Relaxed structures from a DFT study of CH3CCH2 adsorbed on N/Ti-terminated TiN(100)

They can include metastable forms and reference structures, such as a clean host or a free molecule. Learned potentials proposed many of the starting structures, and made any amorphous part.

A slab (C3H5N48Ti48), relaxed in rev-vdW-DF2 with the first 48 atoms held:
104
Lattice="10.7848 0 0 -4.148 9.9552 0 0 0 25" pbc="T T F"
N 0.01 0 6
Ti 2.084 0.415 6
N 4.158 0.83 6
Ti 6.232 1.244 6
N 8.306 1.659 6
Ti -0.405 2.074 6
N 1.669 2.489 6
Ti 3.743 2.904 6
N 5.817 3.318 6
Ti 7.891 3.733 6
N -0.82 4.148 6
Ti 1.254 4.563 6
N 3.328 4.978 6
Ti 5.402 5.392 6
N 7.476 5.807 6
Ti -1.234 6.222 6
N 0.84 6.637 6
Ti 2.914 7.052 6
N 4.988 7.466 6
Ti 7.062 7.881 6
N -1.649 8.296 6
Ti 0.425 8.711 6
N 2.499 9.126 6
Ti 4.573 9.54 6
Ti 0.01 0 8.115
N 2.084 0.415 8.115
Ti 4.158 0.83 8.115
N 6.232 1.244 8.115
Ti 8.306 1.659 8.115
N -0.405 2.074 8.115
Ti 1.669 2.489 8.115
N 3.743 2.904 8.115
Ti 5.817 3.318 8.115
N 7.891 3.733 8.115
Ti -0.82 4.148 8.115
N 1.254 4.563 8.115
Ti 3.328 4.978 8.115
N 5.402 5.392 8.115
Ti 7.476 5.807 8.115
N -1.234 6.222 8.115
Ti 0.84 6.637 8.115
N 2.914 7.052 8.115
Ti 4.988 7.466 8.115
N 7.062 7.881 8.115
Ti -1.649 8.296 8.115
N 0.425 8.711 8.115
Ti 2.499 9.126 8.115
N 4.573 9.54 8.115
Ti 2.088 0.419 10.225
N 4.159 0.828 10.242
Ti 6.229 1.233 10.223
N 8.306 1.654 10.245
Ti -0.402 2.079 10.225
N 1.669 2.488 10.245
Ti 3.74 2.896 10.223
N 5.817 3.323 10.245
Ti 7.894 3.744 10.221
N -0.821 4.148 10.242
Ti 1.249 4.558 10.224
N 3.329 4.978 10.248
Ti 5.401 5.428 10.225
N 7.474 5.809 10.245
Ti -1.242 6.215 10.222
N 0.845 6.638 10.244
Ti 2.947 7.065 10.227
N 4.988 7.467 10.245
Ti 7.029 7.869 10.223
N -1.654 8.294 10.245
Ti 0.435 8.718 10.222
N 2.502 9.124 10.243
Ti 4.574 9.504 10.225
N -4.139 9.954 10.249
Ti 4.159 0.828 12.239
Ti 8.306 1.665 12.231
Ti 1.668 2.487 12.241
Ti 5.817 3.314 12.233
Ti -0.822 4.149 12.238
Ti 3.333 4.98 12.242
Ti 7.473 5.808 12.243
Ti 0.836 6.635 12.232
Ti -1.645 8.297 12.232
Ti 2.5 9.125 12.247
Ti -4.141 9.948 12.247
N 4.568 9.559 12.348
N 2.084 0.412 12.387
N 6.233 1.247 12.385
N -0.407 2.073 12.387
N 3.744 2.904 12.386
N 7.889 3.732 12.383
N 1.255 4.564 12.387
N 5.403 5.381 12.37
N -1.234 6.223 12.384
N 2.904 7.046 12.363
N 7.074 7.882 12.352
N 0.424 8.707 12.385
Ti 4.989 7.47 12.466
C 4.958 7.686 14.633
H 3.32 9.097 14.844
H 7 7.144 15.003
H 2.869 7.411 15.147
C 3.68 8.145 15.291
C 6.033 7.461 15.412
H 3.791 8.326 16.377
H 6.007 7.583 16.506

A slab (C3H5N48Ti48), relaxed in rev-vdW-DF2 with the first 48 atoms held:
104
Lattice="10.7848 0 0 -4.148 9.9552 0 0 0 25" pbc="T T F"
N 0.01 0 6
Ti 2.084 0.415 6
N 4.158 0.83 6
Ti 6.232 1.244 6
N 8.306 1.659 6
Ti -0.405 2.074 6
N 1.669 2.489 6
Ti 3.743 2.904 6
N 5.817 3.318 6
Ti 7.891 3.733 6
N -0.82 4.148 6
Ti 1.254 4.563 6
N 3.328 4.978 6
Ti 5.402 5.392 6
N 7.476 5.807 6
Ti -1.234 6.222 6
N 0.84 6.637 6
Ti 2.914 7.052 6
N 4.988 7.466 6
Ti 7.062 7.881 6
N -1.649 8.296 6
Ti 0.425 8.711 6
N 2.499 9.126 6
Ti 4.573 9.54 6
Ti 0.01 0 8.115
N 2.084 0.415 8.115
Ti 4.158 0.83 8.115
N 6.232 1.244 8.115
Ti 8.306 1.659 8.115
N -0.405 2.074 8.115
Ti 1.669 2.489 8.115
N 3.743 2.904 8.115
Ti 5.817 3.318 8.115
N 7.891 3.733 8.115
Ti -0.82 4.148 8.115
N 1.254 4.563 8.115
Ti 3.328 4.978 8.115
N 5.402 5.392 8.115
Ti 7.476 5.807 8.115
N -1.234 6.222 8.115
Ti 0.84 6.637 8.115
N 2.914 7.052 8.115
Ti 4.988 7.466 8.115
N 7.062 7.881 8.115
Ti -1.649 8.296 8.115
N 0.425 8.711 8.115
Ti 2.499 9.126 8.115
N 4.573 9.54 8.115
N 0.007 0.002 10.245
Ti 2.076 0.408 10.222
N 4.163 0.831 10.245
Ti 6.266 1.257 10.227
N 8.306 1.659 10.245
Ti -0.437 2.061 10.223
N 1.665 2.487 10.245
Ti 3.753 2.911 10.223
N 5.82 3.317 10.244
Ti 7.892 3.696 10.225
N -0.82 4.147 10.249
Ti 1.259 4.567 10.225
N 3.329 4.976 10.242
Ti 5.399 5.381 10.223
N 7.477 5.802 10.245
Ti -1.232 6.227 10.226
N 0.839 6.636 10.245
Ti 2.911 7.044 10.223
N 4.987 7.471 10.245
Ti 7.065 7.892 10.221
N -1.65 8.296 10.242
Ti 0.42 8.705 10.224
N 2.499 9.126 10.248
Ti 4.571 9.576 10.225
Ti 0.006 0.001 12.243
Ti 4.154 0.828 12.231
Ti 1.674 2.49 12.232
Ti 5.819 3.318 12.247
Ti -0.822 4.141 12.247
Ti 3.329 4.976 12.239
Ti 7.477 5.813 12.231
Ti 0.838 6.636 12.241
Ti 4.988 7.463 12.233
Ti -1.651 8.297 12.238
Ti 2.503 9.128 12.242
N 7.887 3.751 12.348
N 2.085 0.416 12.384
N 6.222 1.239 12.363
N -0.392 2.075 12.352
N 3.743 2.9 12.385
N 1.254 4.56 12.387
N 5.404 5.395 12.384
N -1.236 6.221 12.388
N 2.914 7.052 12.385
N 7.06 7.88 12.383
N 0.426 8.712 12.387
N 4.573 9.529 12.369
Ti 8.307 1.663 12.466
C 8.28 1.874 14.633
H 6.638 3.28 14.851
H -0.459 1.343 14.996
H 6.192 1.592 15.152
C 7.002 2.328 15.296
C 9.358 1.653 15.408
H 7.114 2.508 16.381
H 9.335 1.772 16.503

A slab (C3H5N48Ti48), relaxed in rev-vdW-DF2 with the first 48 atoms held:
104
Lattice="10.7848 0 0 -4.148 9.9552 0 0 0 25" pbc="T T F"
N 0.01 0 6
Ti 2.084 0.415 6
N 4.158 0.83 6
Ti 6.232 1.244 6
N 8.306 1.659 6
Ti -0.405 2.074 6
N 1.669 2.489 6
Ti 3.743 2.904 6
N 5.817 3.318 6
Ti 7.891 3.733 6
N -0.82 4.148 6
Ti 1.254 4.563 6
N 3.328 4.978 6
Ti 5.402 5.392 6
N 7.476 5.807 6
Ti -1.234 6.222 6
N 0.84 6.637 6
Ti 2.914 7.052 6
N 4.988 7.466 6
Ti 7.062 7.881 6
N -1.649 8.296 6
Ti 0.425 8.711 6
N 2.499 9.126 6
Ti 4.573 9.54 6
Ti 0.01 0 8.115
N 2.084 0.415 8.115
Ti 4.158 0.83 8.115
N 6.232 1.244 8.115
Ti 8.306 1.659 8.115
N -0.405 2.074 8.115
Ti 1.669 2.489 8.115
N 3.743 2.904 8.115
Ti 5.817 3.318 8.115
N 7.891 3.733 8.115
Ti -0.82 4.148 8.115
N 1.254 4.563 8.115
Ti 3.328 4.978 8.115
N 5.402 5.392 8.115
Ti 7.476 5.807 8.115
N -1.234 6.222 8.115
Ti 0.84 6.637 8.115
N 2.914 7.052 8.115
Ti 4.988 7.466 8.115
N 7.062 7.881 8.115
Ti -1.649 8.296 8.115
N 0.425 8.711 8.115
Ti 2.499 9.126 8.115
N 4.573 9.54 8.115
N 0.011 0 10.242
Ti 2.081 0.404 10.221
N 4.158 0.825 10.245
Ti 6.235 1.252 10.223
N 8.306 1.66 10.245
Ti -0.408 2.069 10.225
N 1.669 2.494 10.245
Ti 3.746 2.915 10.223
N 5.817 3.32 10.242
Ti 7.887 3.729 10.225
N -0.819 4.149 10.249
Ti 1.254 4.599 10.225
N 3.326 4.979 10.244
Ti 5.393 5.386 10.222
N 7.481 5.809 10.245
Ti -1.202 6.235 10.223
N 0.84 6.637 10.245
Ti 2.88 7.038 10.227
N 4.982 7.465 10.244
Ti 7.07 7.888 10.222
N -1.646 8.294 10.245
Ti 0.426 8.675 10.225
N 2.498 9.125 10.248
Ti 4.578 9.546 10.224
Ti 0.012 -0.001 12.238
Ti 4.158 0.833 12.233
Ti 8.307 1.661 12.241
Ti 1.669 2.483 12.231
Ti 5.816 3.32 12.239
Ti -0.817 4.155 12.247
Ti 3.327 4.978 12.247
Ti 7.472 5.806 12.232
Ti 4.992 7.468 12.231
Ti -1.646 8.295 12.243
Ti 2.494 9.124 12.242
N 1.259 4.545 12.349
N 2.086 0.416 12.383
N 6.231 1.244 12.385
N -0.403 2.075 12.387
N 3.742 2.901 12.384
N 7.892 3.736 12.387
N 5.403 5.396 12.385
N -1.247 6.221 12.352
N 2.924 7.057 12.363
N 7.061 7.88 12.384
N 0.424 8.723 12.369
N 4.572 9.54 12.387
Ti 0.839 6.634 12.466
C 0.868 6.427 14.634
H 2.505 5.017 14.854
H -1.174 6.968 15
H 2.958 6.704 15.149
C 2.146 5.971 15.296
C -0.207 6.655 15.411
H 2.035 5.795 16.382
H -0.182 6.539 16.506
